Relaxed structures: In0.1875Al0.3125Ga0.5As/In0.5Al0.3125Ga0.1875As0.3125P0.6875 on InP(001)

Each layer is strained to the substrate's lattice, and an alloy is one quasirandom cell.

A superlattice of the two layers (Al17As30Ga17In14P18), relaxed in r2SCAN:
96
Lattice="8.3226 0 0 0 8.3226 0 0 0 33.4468" pbc="T T T"
Al 0.02 4.18 0.631
Ga 4.146 4.182 0.647
In 0.025 8.305 0.673
Al 4.135 8.307 0.672
As 2.091 4.199 2.035
As 6.233 4.17 2.006
As 6.145 8.32 2.116
As 2.18 8.299 2.163
Ga 2.113 2.125 3.418
Ga 6.206 2.118 3.436
Al 2.109 6.211 3.49
Ga 6.205 6.21 3.456
As 0.014 2.17 4.743
As 4.143 2.097 4.85
As 8.314 6.15 4.792
As 4.165 6.232 4.897
Ga 0.015 4.138 6.232
In 0.022 0.019 6.252
Ga 4.149 0.023 6.263
Ga 4.148 4.144 6.251
As 6.234 4.071 7.581
As 6.152 0.099 7.689
As 2.092 4.16 7.665
As 2.178 8.322 7.775
Al 2.108 2.113 9.092
Ga 6.202 2.122 9.088
Al 2.115 6.208 9.103
In 6.206 6.211 9.103
As 8.316 2.178 10.416
As 4.156 2.096 10.528
As 0.098 6.142 10.513
As 4.062 6.234 10.624
In 0.007 0.027 11.938
Al 0.014 4.134 11.933
Al 4.148 0.025 11.952
Ga 4.143 4.138 11.954
As 2.084 4.13 13.34
As 6.23 4.154 13.311
As 2.173 0.025 13.421
As 6.147 0.004 13.41
Al 2.109 6.222 14.703
Ga 6.2 6.209 14.739
Ga 2.114 2.097 14.778
Ga 6.201 2.11 14.758
As 0.016 6.165 16.03
As 8.32 2.15 16.089
As 4.129 6.234 16.144
As 4.158 2.079 16.204
Ga 0.06 4.178 17.49
Al 4.107 4.178 17.523
In 0.013 8.296 17.576
Al 4.146 8.293 17.569
P 2.081 4.156 18.848
As 6.247 4.254 18.795
P 6.123 8.224 18.916
P 2.197 8.32 18.973
Al 2.11 2.113 20.207
Ga 2.116 6.2 20.192
Al 6.209 6.247 20.243
In 6.204 2.078 20.279
P 0.016 6.238 21.419
P 0.132 2.08 21.533
P 4.146 6.126 21.55
P 4.017 2.196 21.651
In 0.041 4.197 22.974
Al 4.119 4.187 22.991
In 0.094 8.281 22.951
In 4.081 8.294 22.97
P 6.135 4.155 24.299
As 6.257 0.017 24.424
P 2.188 4.263 24.424
P 2.078 8.22 24.542
Ga 2.119 6.21 25.832
In 2.084 2.111 25.878
In 6.243 2.17 25.92
In 6.201 6.165 25.876
As 0.12 6.127 27.264
P 0.02 2.197 27.385
As 4.036 6.244 27.387
As 4.145 2.066 27.507
In 0.04 0.003 28.739
Ga 0.106 4.153 28.742
Al 4.079 4.187 28.764
Al 4.124 8.282 28.831
As 6.243 4.276 29.992
P 2.101 4.152 30.138
P 6.161 8.209 30.101
P 2.163 0.005 30.223
In 6.21 2.079 31.445
Al 2.111 2.103 31.475
Ga 2.102 6.215 31.455
Al 6.226 6.251 31.463
P 0.002 6.155 32.698
P 0.098 2.172 32.771
P 4.161 6.24 32.784
P 4.064 2.083 32.874
